Relaxed structures: amorphous Si60Al35Y5 oxynitride with 46% N

A learned potential made each cell by melting and quenching, and DFT then relaxed it at 0 K.

A cell of the glass, with its volume free (Al14N28O32Si25Y2), relaxed in r2SCAN+rVV10:
101
Lattice="10.6556 0 0 0 10.6556 0 0 0 10.6556" pbc="T T T"
Al 9.018 7.372 0.202
Si 6.077 7.575 0.338
N 2.013 9.315 0.65
N 1.296 4.776 0.912
Si 1.386 6.473 0.862
N 9.795 10.173 0.948
O 4.031 4.734 0.988
O 0.016 7.513 0.953
N 4.526 7.759 0.974
N 9.682 3.469 1.129
O 5.817 10.053 1.065
O 5.049 2.086 1.275
N 7.51 7.682 1.293
Si 0.529 9.213 1.465
O 7.711 1.526 1.638
O 1.605 2.24 1.648
Si 3.142 8.527 1.699
Si 0.594 3.509 1.799
Al 3.976 6.169 1.94
Si 8.828 0.324 2.05
Al 6.207 0.637 2.142
N 2.366 7.03 2.093
Al 8.673 2.857 2.472
Si 4.976 2.79 2.811
Si 7.557 8.374 2.84
O 7.675 10.062 2.785
O 9.625 1.333 2.996
O 6.144 3.939 3.03
O 3.403 9.515 2.991
N 0.637 9.174 3.216
Al 2.071 2.334 3.345
O 3.573 3.155 3.435
O 4.567 6.065 3.534
N 5.627 1.406 3.644
N 0.55 3.438 3.638
O 10.551 6.044 3.745
O 6.166 8.17 3.651
O 8.759 7.978 3.778
N 8.577 3.952 3.942
Si 2.106 9.79 3.966
Al 10.426 7.729 4.121
O 1.864 0.776 4.176
Si 6.995 4.241 4.422
Si 10.16 4.624 4.403
Si 5.49 6.942 4.433
Y 10.33 1.213 4.99
O 6.723 5.811 4.975
Si 6.352 1.573 5.113
O 7.914 0.976 5.27
N 2.432 8.948 5.42
N 6.362 3.21 5.678
N 5.017 7.322 6.004
O 10.573 7.795 6.004
N 10.034 4.874 6.126
O 0.346 10.284 6.276
O 5.735 0.714 6.419
Si 3.639 8.219 6.439
Al 6.396 6.322 6.726
Si 1.173 8.778 6.658
Al 7.503 0.347 6.872
O 3.967 3.457 6.857
N 0.17 2.248 6.954
Al 9.663 6.497 6.99
O 7.642 9.38 7.1
Si 5.538 3.444 7.192
Si 0.169 3.98 7.327
N 2.436 7.396 7.378
O 4.149 9.454 7.43
O 2.69 1.451 7.718
N 1.759 4.477 7.673
O 6.003 4.912 7.739
N 7.897 6.615 7.712
Al 0.992 0.543 7.755
Al 4.424 0.553 7.758
O 8.143 1.85 7.766
Si 2.816 3.171 7.987
O 1.474 9.527 8.171
Si 9.751 2.071 8.28
Si 1.719 6.129 8.28
O 0.13 6.437 8.32
Al 7.724 8.317 8.403
N 5.599 2.29 8.503
N 10.016 3.644 8.864
N 10.205 0.661 9.027
Si 7.158 2.099 9.177
Al 7.244 5.328 9.153
Y 3.13 8.704 9.409
N 4.513 0.238 9.609
O 6.206 8.679 9.601
N 9.027 8.656 9.56
N 3.151 3.266 9.653
N 7.468 0.46 9.775
N 7.584 3.565 9.86
N 2.339 6.257 9.921
Si 9.193 10.277 9.918
O 6.137 6.248 10.099
Si 5.987 10.266 10.146
Al 4.412 2.045 10.218
Si 9.175 4.075 10.303
O 8.841 5.705 10.258
Si 2.773 4.613 10.627

A cell of the glass, with its volume free (Al15N27O33Si24Y2), relaxed in r2SCAN+rVV10:
101
Lattice="10.6093 0 0 0 10.6093 0 0 0 10.6093" pbc="T T T"
Al 2.652 0.994 0.203
N 6.549 6.466 0.161
O 6.784 0.297 0.447
Si 2.17 3.499 0.385
Si 0.205 5.457 0.373
O 1.413 6.588 0.522
O 4.094 6.573 0.663
Si 7.01 1.854 0.803
Si 8.058 6.372 0.894
N 4.142 0.398 1.077
N 9.897 9.931 1.135
O 1.646 2.091 1.27
N 3.058 4.405 1.439
Si 2.702 6.038 1.353
Si 4.306 9.283 1.379
O 5.691 2.592 1.549
Y 5.505 5.007 1.708
O 8.29 2.008 1.78
O 7.818 4.991 1.807
O 10.58 4.907 1.878
O 2.81 8.896 1.934
Al 9.478 0.789 2.139
N 8.264 7.729 2.108
Si 4.634 1.496 2.285
O 5.507 8.816 2.374
Si 9.644 8.813 2.413
O 0.424 8.126 2.925
N 2.566 6.517 2.998
Si 6.713 7.875 3.016
O 3.487 2.164 3.135
Si 2.027 8.12 3.142
O 10.464 1.915 3.151
Al 1.751 2.41 3.18
O 5.612 0.692 3.266
Y 9.21 4.277 3.302
N 5.915 6.442 3.417
N 9.452 10.083 3.743
O 1.56 3.905 4.238
Si 2.414 5.365 4.265
O 7.172 8.671 4.384
O 2.477 8.95 4.506
Al 10.572 0.824 4.581
N 3.941 4.924 4.823
Si 5.708 0.865 4.86
O 1.553 1.475 4.867
O 8.783 5.766 4.86
Si 5.171 6.135 4.894
Si 8.199 9.775 4.912
N 7.384 0.628 5.138
O 1.46 6.292 5.26
O 5.653 2.392 5.371
O 8.261 3.469 5.526
Si 3.712 8.995 5.568
N 4.685 10.385 5.669
N 4.465 7.471 5.794
O 9.657 1.335 6.05
Si 8.025 1.928 6.017
Al 1.783 2.875 6.047
Al 4.795 3.759 6.031
Si 7.914 5.14 6.045
N 6.163 5.237 6.019
O 8.773 9.312 6.422
O 3.415 2.899 6.767
Si 1.148 5.997 6.822
O 0.943 4.381 6.899
O 0.751 9.895 7.068
Si 3.871 7.273 7.426
N 3.318 8.986 7.418
N 10.452 6.747 7.51
Al 10.21 8.523 7.462
Al 4.868 10.298 7.479
Al 10.591 0.866 7.574
N 7.396 1.832 7.559
O 2.538 6.367 7.606
N 1.274 2.061 7.67
N 8.016 5.624 7.734
Al 6.193 5.485 7.941
O 5.485 3.821 8.06
Al 7.98 9.714 8.077
Al 3.034 1.871 8.314
O 6.287 9.712 8.334
Al 0.543 3.535 8.445
Si 1.934 9.583 8.36
Si 6.071 2.377 8.514
N 5.022 6.761 8.534
N 4.848 1.173 8.605
O 9.505 3.115 8.564
Si 9.113 6.587 8.644
N 9.263 0.394 8.867
Si 8.468 1.977 8.896
N 8.87 8.338 8.855
N 2.373 0.259 9.234
O 0.789 8.752 9.178
N 7.168 2.563 9.887
O 3.104 2.612 9.973
Al 9.915 9.484 9.987
Al 5.476 10.464 9.98
N 0.96 4.223 10.06
Si 5.184 7.245 10.169
N 9.366 6.126 10.341
N 4.736 8.859 10.401

A cell of the glass, with its volume free (Al14N28O32Si25Y2), relaxed in r2SCAN+rVV10:
101
Lattice="10.5366 0 0 0 10.5366 0 0 0 10.5366" pbc="T T T"
N 5.554 2.993 0.104
O 8.199 4.756 0.072
O 3.853 6.382 0.115
O 1.196 1.648 0.203
Si 5.404 6.797 0.261
N 1.558 4.864 0.409
O 9.473 6.797 0.42
N 3.32 10.373 0.448
Si 6.485 1.708 0.701
O 5.543 8.408 0.698
Al 0.192 8.048 0.776
Al 6.751 4.191 0.863
Y 7.665 9.413 1.091
Si 2.136 0.847 1.229
O 9.956 3.464 1.332
Si 4.673 9.766 1.372
Al 9.356 5.277 1.465
N 5.92 0.37 1.563
N 5.892 5.739 1.599
N 1.644 7.398 1.706
N 7.378 2.692 1.829
O 2.937 2.082 1.931
Si 1.609 5.676 1.946
O 9.677 8.951 1.962
O 9.32 0.875 2.051
Si 9.017 2.486 2.28
N 1.342 10.312 2.287
Al 2.368 8.78 2.684
N 4.137 9.182 2.836
Si 10.276 10.264 2.78
N 2.897 4.84 2.866
Al 4.702 5.01 2.93
N 8.216 5.329 2.896
Si 6.856 6.241 3.031
O 7.127 7.885 3.036
Si 3.082 3.087 3.141
N 0.417 5.347 3.147
O 4.721 3.275 3.391
Y 6.436 1.653 3.653
N 9.23 2.817 3.932
Al 9.465 4.717 4.097
O 4.399 0.906 4.184
N 5.624 5.904 4.211
O 7.071 10.188 4.238
O 2.009 2.604 4.29
Al 1.87 5.483 4.441
Si 7.089 8.633 4.542
Si 4.27 9.806 4.46
N 9.977 10.38 4.488
N 2.985 6.978 4.737
O 2.615 9.531 4.714
Al 10.079 1.621 4.973
O 0.518 8.004 4.99
O 5.412 8.348 4.959
Si 4.636 6.832 5.219
N 8.407 8.009 5.472
Si 2.053 8.192 5.476
Si 9.85 9.01 5.544
O 9.432 5.41 5.678
O 6.149 2.15 5.804
Al 4.503 1.446 5.89
Si 1.899 2.953 5.945
N 2.101 4.624 6.029
O 4.676 10.254 6.186
N 0.413 2.242 6.431
Si 8.569 6.485 6.475
O 3.212 2.272 6.583
O 7.085 5.857 6.794
N 4.51 6.533 6.993
O 2.155 8.38 7.025
N 10.137 9.305 7.219
Si 6.914 2.188 7.264
O 8.437 2.773 7.263
Al 3.163 5.149 7.392
O 6.501 8.275 7.384
Al 5.664 9.754 7.621
Si 6.106 6.764 7.747
N 6.952 0.575 7.817
Si 9.971 2.438 7.839
O 5.898 3.188 8.042
N 9.128 6.792 8.097
Al 3.36 7.799 8.072
Si 0.435 10.239 8.447
O 1.95 0.162 8.549
Si 9.432 8.377 8.508
O 2.406 6.355 8.623
N 9.769 0.914 8.658
N 4.286 9.204 8.725
O 4.223 1.391 8.934
O 0 3.501 8.901
N 3.546 4.157 8.934
Si 8.176 0.266 8.959
Si 4.718 2.949 9.163
Si 3.43 10.534 9.273
N 6.374 6.455 9.433
N 8.277 9.182 9.469
Al 8.267 6.175 9.608
O 0.275 8.847 9.565
Si 2.807 5.354 9.901
O 7.67 1.001 10.347
Al 0.633 3.279 10.512

A cell of the glass, with its volume free (Al14N26O31Si23Y2), relaxed in r2SCAN+rVV10:
96
Lattice="10.3203 0 0 0 10.3203 0 0 0 10.3203" pbc="T T T"
Si 7.708 4.543 0.22
Si 8.529 7.525 0.369
O 7.834 9.022 0.484
O 2.844 0.672 0.593
N 7.335 6.237 0.567
O 8.056 1.366 0.692
N 9.283 4.176 0.738
N 1.659 4.754 0.682
Al 4.936 2.706 0.882
N 4.355 5.847 0.935
O 0.514 2.035 0.964
O 2.509 7.699 1.003
Si 1.038 8.416 0.966
O 4.998 8.695 1.12
N 10.04 7.269 1.218
N 6.43 3.925 1.3
Al 9.211 2.439 1.454
Al 0.149 5.47 1.506
Si 5.958 5.624 1.516
O 5.228 1.12 1.594
Si 3.062 4.873 1.575
Al 1.653 0.98 1.853
N 3.727 3.378 2.132
Al 3.861 7.455 2.168
N 1.173 9.575 2.2
Si 5.182 9.909 2.213
O 5.7 6.453 2.906
O 6.692 10.153 2.901
O 2.814 5.978 2.994
O 8.941 2.8 3.187
O 9.128 9.31 3.216
Y 6.605 2.255 3.273
N 0.396 4.925 3.323
N 4.35 8.885 3.46
Si 0.36 9.052 3.504
N 1.926 1.694 3.561
Si 3.399 2.566 3.613
O 8.079 5.262 3.777
Si 9.361 4.224 3.996
O 0.904 7.551 4.031
Al 5.776 7.708 4.049
Si 7.809 9.732 4.01
Si 1.524 5.899 4.072
N 4.694 1.54 4.18
N 7.27 8.345 4.715
O 7.992 0.838 4.824
O 3.359 3.646 4.891
N 6.106 3.848 4.914
O 0.638 9.917 4.858
Si 1.447 1.009 5.052
Si 7.388 4.843 5.225
Al 3.845 8.964 5.273
O 4.759 7.373 5.465
N 8.838 3.889 5.683
N 1.686 5.855 5.729
O 2.89 0.54 5.791
Si 4.463 1.099 5.77
Si 4.721 3.795 5.823
Al 8.874 1.939 5.898
O 9.436 7.123 5.915
Al 0.774 7.527 5.906
N 0.451 1.871 6.147
Si 7.95 7.62 6.086
O 2.438 8.381 6.092
O 5.13 9.965 6.23
N 7.012 6.138 6.291
Si 5.401 6.516 6.727
N 4.791 2.34 6.913
N 4.398 5.152 6.859
Si 2.654 5.457 7.059
O 7.713 8.759 7.194
O 7.774 2.224 7.296
O 2.362 3.819 7.52
O 0.593 8.614 7.463
Si 1.036 2.583 7.598
Al 8.648 3.742 7.738
Al 6.158 9.374 7.681
Si 2.286 8.324 7.751
O 5.471 7.651 7.916
N 2.556 6.714 8.189
Al 6.255 2.08 8.288
Al 3.54 2.637 8.3
N 10.24 3.44 8.475
N 2.049 1.623 8.6
N 3.241 9.384 8.606
Si 9.965 8.975 8.79
O 9.066 0.004 8.862
N 6.411 0.356 8.952
O 7.41 4.076 8.978
O 9.138 7.607 9.14
O 4.864 2.763 9.444
Si 2.263 0.141 9.491
Y 4.142 7.519 9.689
Si 7.794 0.128 9.935
N 0.903 9.354 9.866
Al 0.588 3.521 10.181

A cell of the glass, with its volume free (Al14N28O32Si25Y2), relaxed in r2SCAN+rVV10:
101
Lattice="10.5201 0 0 0 10.5201 0 0 0 10.5201" pbc="T T T"
O 4.354 2.011 0.111
Si 6.674 4.564 0.543
N 5.607 5.886 0.473
O 8.796 8.637 0.483
Al 2.325 8.412 0.65
N 3.904 7.535 0.935
N 8.618 2.241 0.978
Al 9.429 3.866 1.001
N 3.308 4.329 1.142
Al 8.685 6.809 1.109
Si 7.3 9.102 1.128
O 8.12 5.082 1.219
Al 1.528 3.714 1.264
O 0.749 8.968 1.345
N 1.621 1.697 1.4
Si 4.394 3.028 1.415
Si 4.138 5.81 1.459
N 6.019 3.398 1.585
Al 7.048 1.892 1.894
N 7.402 0.042 1.991
N 7.193 7.733 2.191
Y 9.834 0.554 2.25
N 10.498 3.886 2.485
N 9.939 6.74 2.575
Al 5.288 7.76 2.676
N 4.008 2.113 2.831
Si 2.401 1.531 2.939
Al 0.477 8.23 2.953
N 4.377 6.211 3.137
O 5.093 9.377 3.146
Si 0.205 5.396 3.226
O 1.84 5.371 3.158
O 2.145 7.843 3.24
O 9.651 9.255 3.422
Al 6.471 10.282 3.628
O 2.318 0.092 3.727
Al 8.363 8.011 3.706
N 6.6 1.743 3.832
Si 2.856 6.472 3.844
O 9.272 1.944 4.055
O 1.635 2.417 4.061
Al 0.089 3.107 4.181
Si 4.952 2.08 4.261
Si 7.858 2.43 4.791
O 7.844 4.096 4.759
O 7.382 9.236 4.758
O 8.298 6.7 4.856
O 4.542 0.702 5.039
N 10.445 4.862 4.982
Si 3.089 10.482 5.2
O 4.816 3.261 5.348
Si 8.795 5.291 5.381
O 3.336 8.915 5.417
N 2.532 6.383 5.521
N 0.526 8.38 5.835
Si 2.134 7.969 5.966
Al 1.427 5.128 6.333
O 5.767 7.456 6.3
N 7.873 2.058 6.394
Al 7.024 8.626 6.366
N 2.433 0.512 6.697
O 0.189 2.154 6.733
N 2.395 3.553 6.712
Si 4.076 3.74 6.755
O 8.631 5.265 7.049
Si 10.044 8.926 7.041
O 9.386 10.415 7
Si 9.243 1.501 7.145
Si 1.776 2.024 7.212
O 8.596 7.938 7.197
N 4.998 4.995 7.273
Si 5.435 6.543 7.565
O 6.588 9.708 7.625
Y 6.889 3.698 7.676
O 2.555 8.227 7.671
O 4.651 2.584 7.913
N 0.923 5.905 7.954
Si 8.468 6.54 8.179
Al 2.814 9.995 8.262
O 6.881 6.419 8.43
Si 1.324 7.472 8.503
O 9.031 2.171 8.64
N 0.16 8.679 8.574
O 4.593 0.189 8.844
O 4.609 7.334 8.757
N 2.21 1.743 8.96
Si 3.95 1.747 9.118
Si 6.193 10.078 9.101
Si 0.279 5.564 9.523
O 7.313 0.608 9.716
O 7.101 3.874 9.689
N 9.275 6.345 9.651
Si 8.766 1.393 10.037
N 2.266 9.876 10.043
O 1.499 7.024 10.108
N 10.234 0.503 10.319
Si 5.168 7.417 10.277
N 6.159 8.864 10.337
Al 10.336 9.195 10.27
Si 1.47 0.861 10.353
N 0.383 4.21 10.436

A cell of the glass, with its volume free (Al14N26O31Si23Y2), relaxed in r2SCAN+rVV10:
96
Lattice="10.3234 0 0 0 10.3234 0 0 0 10.3234" pbc="T T T"
O 1.777 2.743 0.168
O 9.677 6.798 0.439
Si 6.05 8.333 0.495
Si 8.06 3.644 0.706
Si 0.956 6.655 0.878
N 7.07 6.959 0.946
N 1.645 5.103 1.016
O 9.171 9.47 1.144
O 5.713 1.614 1.259
Si 5.945 5.558 1.265
O 9.474 3.296 1.43
Al 0.845 3.492 1.571
Al 2.63 10.166 1.56
N 4.496 6.34 1.805
O 5.419 8.912 1.868
N 7.036 4.388 1.962
O 4.22 3.734 2.076
Al 3.172 5.123 2.195
O 1.097 0.688 2.328
N 3.494 1.173 2.446
Si 4.775 2.232 2.418
O 0.652 7.137 2.405
Al 9.823 0.044 2.494
Y 8.781 7.465 2.625
Si 4.45 7.823 2.62
N 3.017 8.803 2.86
N 1.582 3.19 3.239
Si 2.116 1.618 3.307
O 2.425 5.896 3.705
Al 1.668 7.714 3.735
O 10.189 8.981 3.692
O 8.993 0.934 3.784
Al 6.657 3.923 3.781
N 5.692 2.324 3.867
N 5.263 7.584 4.074
O 7.58 9.025 4.084
O 8.747 6.102 4.273
Al 1.829 4.43 4.504
Si 3.253 9.737 4.516
O 2.364 0.802 4.706
O 8.259 3.57 4.819
Si 6.14 8.821 4.757
Al 9.084 9.694 4.845
N 5.598 4.961 4.887
N 4.953 10.048 5.07
Si 5.562 1.395 5.296
Al 8.573 1.849 5.279
N 2.332 8.555 5.267
Si 9.059 4.969 5.357
Si 5.294 6.508 5.375
O 0.33 4.52 5.457
O 7.098 1.044 5.787
O 2.788 4.272 6.003
O 9.744 0.606 6.109
Al 4.602 4.004 6.135
O 6.511 7.721 6.158
O 9.007 8.637 6.34
O 4.081 6.836 6.396
N 4.646 2.194 6.486
Si 2.641 7.653 6.624
O 1.4 6.647 6.682
N 8.697 5.483 6.931
Al 1.408 4.97 6.96
Al 8.167 7.216 7.068
Si 9.531 9.861 7.38
O 5.45 4.778 7.493
O 8.733 2.913 7.664
O 2.46 1.53 8.12
Si 4.094 1.885 8.078
N 2.907 8.465 8.102
Y 5.827 9.266 8.063
Si 9.231 4.437 8.226
N 8.228 0.164 8.303
N 0.602 4.423 8.456
N 0.109 9.168 8.598
Si 8.703 1.721 8.807
N 7.962 7.696 8.835
N 5.187 0.894 8.912
Si 4.683 4.749 8.877
O 3.906 3.291 8.964
N 3.276 5.663 8.999
O 10.274 1.561 9.236
Si 1.648 8.994 9.215
Si 3.419 7.306 9.358
Si 1.552 1.448 9.49
Al 2.033 4.385 9.62
N 4.963 7.937 9.635
N 8.347 4.804 9.693
Al 8.788 9.271 9.711
Si 8.218 6.484 9.991
N 7.665 2.162 10.097
O 5.658 4.909 10.132
N 2.063 0.002 10.188
Si 6.272 1.124 10.186
N 1.972 7.671 10.315
O 6.819 9.746 10.289
